OsPd8 (I4/mmm)

OsPd8 was built from RuPd8 (I4/mmm; itself a constructed crystal) by replacing Ru by Os.

How was it computed?
Structure relaxed by r2SCAN in our DFT code. Relaxed separately: the hybrid HSE06 (our DFT code) and PBEsol (our DFT code).

Computing times, on virtual CPUs of a shared AMD EPYC server
Method | k-points | One run
r2SCAN (our DFT code) | 9×9×9 | 85 s on 2 CPUs
PBEsol (our DFT code) | 9×9×9 | 2 min on 1 CPU
MS1 (VASP) | 9×9×9 | not given
r2SCAN+D3(BJ)-ATM (our DFT code) | 9×9×9 | 92 s on 1 CPU
HSE06 (our DFT code) | 9×9×9 | 2 min on 16 CPUs
PBEsol+DMFT (w2dynamics) | 10×10×10 | not given
One run is the wall time to compute the 9-atom cell from scratch, at fixed geometry with those k-points, plus any analysis of its bands, orbitals and charges, which differs between methods. DMFT's k-points and times are for primitive cells, which can have fewer atoms, and one run covers its bands and all the iterations of its loop.

r2SCAN tends to overstate a metal's moments. HSE06 tends to make a metal's bands too wide and its moments too large, so a GGA is often nearer to measurement. The density of states is a broadened average over interpolated bands, and can be 20% or more from the value at the Fermi level itself. Bulk OsPd8 was computed with parallel spins. At its relaxed geometry under PBEsol, one antiparallel start ends within 15 meV per magnetic atom, so the true order is left open. That test may not hold for r2SCAN, which finds much larger moments.

Where are the atoms?
The crystal is tetragonal (I4/mmm). Its primitive cell in extended XYZ format, in Å:
9
Lattice="-4.1345 4.1345 1.9546 4.1345 -4.1345 1.9546 4.1345 4.1345 -1.9546" pbc="T T T"
Os 0 0 0
Pd 2.785 2.785 0
Pd 1.35 1.35 1.955
Pd 1.35 -1.35 1.955
Pd -1.35 1.35 1.955
Pd 2.728 0 0
Pd 5.541 0 0
Pd 0 2.728 0
Pd 0 5.541 0

What is known of its stability?
At 0 K, PBEsol finds no imaginary vibration at the zone centre. In r2SCAN it is unstable against its elements.

What does the calculation predict?
Property | r2SCAN | HSE06 | PBEsol
Formation energy (eV/atom) | 0.098 | n/a | 0.098
Spin moment per atom (μB) | 0.40 | 0.68 | 0.15
Volume per atom (Å³) | 14.85 | n/a | 14.46
Bulk modulus (GPa) | 197 | n/a | 222
Density of states at E_F (states/eV per atom) | 1.17 | 0.57 | 1.61
Shear modulus (GPa) | 67 | n/a | 76

It has no band gap in r2SCAN, and the states at the Fermi level are mainly Pd d. It has none in HSE06 either. In Quantum ESPRESSO, PBEsol converged to another spin state. Dynamical mean-field theory (PBEsol+DMFT in w2dynamics; U = 5.1 eV and J = 0.7 eV on Pd d) describes the paramagnet at 600 K. Such results depend on U and J. The paramagnet is a Fermi liquid. It has a mass enhancement of 1.1 and no large unscreened d moment.